Relaxed surfaces of PtNi9 (Cmmm)

Miller indices refer to the conventional cell with roughly a = 17.6 Å, b = 3.5 Å, c = 3.5 Å. A slab's termination, or an adsorbate's site, needn't be the most stable one. Unless it was free, the lattice is the bulk crystal's, which may come from another functional.

A (511) slab (45 Ni and 5 Pt atoms, net moment 38.3 μB), relaxed in r2SCAN:
50
Lattice="5.0172 0 0 1.257 10.8068 0 0 0 22.4942" pbc="T T F"
Ni 2.518 1.267 7.133
Ni 4.996 1.269 7.134
Pt 3.758 3.532 7.098
Ni 1.249 3.589 7.131
Ni 2.489 5.74 7.225
Ni 5.028 5.741 7.22
Ni 3.76 7.839 7.244
Ni 2.506 9.955 7.201
Ni 5.013 9.957 7.199
Ni 1.251 7.843 7.253
Pt 1.249 2.068 9.177
Ni 3.758 2.072 9.166
Ni 2.508 4.289 9.217
Ni 5.009 4.29 9.219
Ni 1.253 6.404 9.233
Ni 3.756 6.408 9.234
Ni 2.504 8.523 9.215
Ni 5.016 8.521 9.216
Ni 1.252 10.641 9.165
Ni 3.758 10.639 9.167
Ni 1.249 0.616 11.247
Pt 3.758 0.616 11.247
Ni 1.25 4.959 11.227
Ni 5.013 7.079 11.242
Ni 1.25 9.191 11.223
Ni 3.759 9.191 11.215
Ni 2.506 2.848 11.271
Ni 5.014 2.848 11.28
Ni 3.76 4.959 11.252
Ni 2.506 7.08 11.267
Ni 2.504 1.398 13.329
Ni 5.015 1.4 13.327
Ni 1.252 3.516 13.279
Ni 3.758 3.517 13.278
Ni 2.503 5.635 13.261
Ni 5.017 5.63 13.261
Ni 1.248 7.75 13.277
Ni 3.765 7.748 13.275
Pt 2.507 9.97 13.317
Ni 5.015 9.967 13.328
Ni 2.505 4.196 15.242
Ni 1.25 2.084 15.294
Ni 3.76 2.081 15.295
Ni 5.014 4.199 15.251
Ni 1.267 6.299 15.269
Ni 3.745 6.298 15.274
Ni 2.506 8.45 15.363
Pt 5.015 8.507 15.397
Ni 3.777 10.77 15.36
Ni 6.255 10.772 15.361

A (511) slab with Ni20 beyond the crystal's formula (47 Ni and 3 Pt atoms, net moment 38.7 μB), relaxed in r2SCAN:
50
Lattice="5.0172 0 0 1.257 10.8068 0 0 0 22.4942" pbc="T T F"
Ni 2.536 1.316 7.16
Ni 4.978 1.316 7.161
Ni 3.758 3.537 7.219
Ni 1.249 3.581 7.181
Ni 2.505 5.69 7.247
Ni 5.011 5.692 7.246
Ni 1.251 7.825 7.241
Ni 3.758 7.824 7.242
Ni 2.504 9.963 7.2
Ni 5.014 9.965 7.201
Pt 1.249 2.077 9.188
Ni 3.758 2.097 9.166
Ni 2.521 4.28 9.223
Ni 4.995 4.28 9.224
Ni 1.251 6.391 9.232
Ni 3.757 6.396 9.232
Ni 2.503 8.52 9.208
Ni 5.014 8.517 9.209
Ni 1.251 10.644 9.164
Ni 3.759 10.644 9.164
Ni 1.249 0.616 11.247
Pt 3.758 0.616 11.247
Ni 2.505 7.078 11.243
Ni 5.014 7.079 11.24
Ni 1.25 9.19 11.212
Ni 3.761 9.191 11.21
Ni 2.506 2.849 11.282
Ni 5.013 2.848 11.284
Ni 1.251 4.961 11.251
Ni 3.759 4.96 11.254
Ni 2.505 1.394 13.33
Ni 5.014 1.395 13.33
Ni 1.253 3.518 13.286
Ni 3.759 3.522 13.285
Ni 2.505 5.648 13.263
Ni 5.016 5.643 13.262
Ni 1.235 7.759 13.271
Ni 3.778 7.759 13.271
Ni 5.016 9.942 13.328
Pt 2.507 9.961 13.306
Ni 1.25 6.349 15.247
Ni 3.762 6.347 15.248
Ni 1.252 2.076 15.294
Ni 3.759 2.074 15.293
Ni 2.505 4.214 15.253
Ni 5.015 4.215 15.252
Ni 2.507 8.458 15.313
Ni 5.016 8.501 15.275
Ni 3.795 10.722 15.334
Ni 6.238 10.723 15.334

A (511) slab with Ni7Pt beyond the crystal's formula (52 Ni and 6 Pt atoms, net moment 43.8 μB), relaxed in r2SCAN:
58
Lattice="5.0172 0 0 1.257 10.8068 0 0 0 24.5372" pbc="T T F"
Pt 3.747 3.555 7.136
Ni 4.865 1.268 7.2
Ni 1.237 3.676 7.175
Ni 5.001 5.759 7.244
Ni 2.47 9.943 7.243
Ni 2.47 5.77 7.257
Ni 1.232 7.836 7.263
Ni 3.74 7.85 7.274
Ni 5.012 9.916 7.251
Pt 1.277 2.037 9.084
Ni 3.753 2.058 9.151
Ni 2.499 4.278 9.242
Ni 5.005 4.281 9.24
Ni 2.498 8.522 9.239
Ni 5.006 8.514 9.237
Ni 1.247 10.642 9.171
Ni 3.757 10.643 9.16
Ni 1.243 6.396 9.263
Ni 3.746 6.409 9.272
Ni 1.252 0.621 11.215
Pt 3.759 0.616 11.239
Ni 2.504 2.832 11.247
Ni 1.247 4.952 11.243
Ni 1.246 9.189 11.216
Ni 3.762 9.183 11.225
Ni 5.03 2.833 11.253
Ni 3.758 4.951 11.261
Ni 2.493 7.076 11.275
Ni 5.009 7.075 11.265
Ni 2.501 1.4 13.312
Ni 5.017 1.394 13.321
Ni 1.254 3.508 13.272
Ni 3.77 3.507 13.263
Ni 2.506 5.632 13.277
Ni 5.017 5.631 13.294
Ni 1.233 7.75 13.284
Ni 3.759 7.751 13.291
Pt 2.505 9.967 13.298
Ni 5.011 9.962 13.322
Ni 1.257 2.069 15.3
Ni 3.765 2.061 15.298
Ni 2.518 4.174 15.265
Ni 5.02 4.187 15.274
Ni 1.259 6.302 15.298
Ni 3.764 6.305 15.295
Ni 2.511 8.525 15.387
Ni 1.256 10.748 15.367
Ni 3.764 10.747 15.378
Pt 4.986 8.546 15.453
Ni 3.794 0.64 17.294
Ni 1.252 0.667 17.286
Ni 2.524 2.732 17.263
Ni 5.032 2.746 17.274
Ni 1.262 4.824 17.293
Ni 3.793 4.813 17.28
Ni 1.399 9.315 17.338
Ni 5.026 6.907 17.363
Pt 2.517 7.027 17.402
